Relaxed crystal structures

Cs2GeF6 (Fm-3m), relaxed in HSE06:
{"group": "Fm-3m", "cell": {"a": 9.128}, "sites": [["Cs", "8c", 0.25, 0.25, 0.25], ["Ge", "4a", 0, 0, 0], ["F", "24e", 0.1977, 0, 0]]}

CsIF4 (I4/mcm), relaxed in HSE06:
{"group": "I4/mcm", "cell": {"a": 6.931, "c": 12.439}, "sites": [["Cs", "4a", 0, 0, 0.25], ["I", "4d", 0, 0.5, 0], ["F", "16l", 0.1453, 0.6453, 0.1156]]}

CsBrF4 (I4/mcm), relaxed in HSE06:
{"group": "I4/mcm", "cell": {"a": 6.804, "c": 12.06}, "sites": [["Cs", "4a", 0, 0, 0.25], ["Br", "4d", 0, 0.5, 0], ["F", "16l", 0.1392, 0.6392, 0.1111]]}

CsSbF6 (R-3), relaxed in HSE06:
{"group": "R-3", "cell": {"a": 8.111, "c": 8.377}, "sites": [["Cs", "3b", 0, 0, 0.5], ["Sb", "3a", 0, 0, 0], ["F", "18f", 0.1388, 0.215, 0.1323]]}

CsSbF6 (Fm-3m), relaxed in HSE06:
{"group": "Fm-3m", "cell": {"a": 9.825}, "sites": [["Cs", "4b", 0.5, 0.5, 0.5], ["Sb", "4a", 0, 0, 0], ["F", "24e", 0.1924, 0, 0]]}

CsNbF6 (Fm-3m), relaxed in HSE06:
{"group": "Fm-3m", "cell": {"a": 9.872}, "sites": [["Cs", "4b", 0.5, 0.5, 0.5], ["Nb", "4a", 0, 0, 0], ["F", "24e", 0.1921, 0, 0]]}

CsTaF6 (Fm-3m), relaxed in HSE06:
{"group": "Fm-3m", "cell": {"a": 9.885}, "sites": [["Cs", "4b", 0.5, 0.5, 0.5], ["Ta", "4a", 0, 0, 0], ["F", "24e", 0.1926, 0, 0]]}

Cs2SbF5 (I4mm), relaxed in HSE06:
{"group": "I4mm", "cell": {"a": 6.849, "c": 8.574}, "sites": [["Cs", "4b", 0, 0.5, 0.288], ["Sb", "2a", 0, 0, 0.0175], ["F", "2a", 0, 0, 0.2436], ["F", "8c", 0.2113, 0.2113, 0.0566]]}

CsGaF4 (I41/amd), relaxed in HSE06:
{"group": "I4_1/amd", "origin": 2, "cell": {"a": 8.618, "c": 7.935}, "sites": [["Cs", "4a", 0, 0.75, 0.125], ["Ga", "4b", 0, 0.25, 0.375], ["F", "16h", 0, 0.086, 0.2394]]}

Cs2TeF6 (Fm-3m), relaxed in HSE06:
{"group": "Fm-3m", "cell": {"a": 9.505}, "sites": [["Cs", "8c", 0.25, 0.25, 0.25], ["Te", "4a", 0, 0, 0], ["F", "24e", 0.2177, 0, 0]]}

Cs2ZrF6 (Fm-3m), relaxed in HSE06:
{"group": "Fm-3m", "cell": {"a": 9.418}, "sites": [["Cs", "8c", 0.25, 0.25, 0.25], ["Zr", "4a", 0, 0, 0], ["F", "24e", 0.2129, 0, 0]]}

CsAlF4 (I41/amd), relaxed in HSE06:
{"group": "I4_1/amd", "origin": 2, "cell": {"a": 8.47, "c": 7.846}, "sites": [["Cs", "4a", 0, 0.75, 0.125], ["Al", "4b", 0, 0.25, 0.375], ["F", "16h", 0, 0.0909, 0.2468]]}

CsBrF4 (P4/mmm), relaxed in HSE06:
{"group": "P4/mmm", "cell": {"a": 5.951, "c": 4.211}, "sites": [["Cs", "1a", 0, 0, 0], ["Br", "1d", 0.5, 0.5, 0.5], ["F", "4k", 0.2754, 0.2754, 0.5]]}
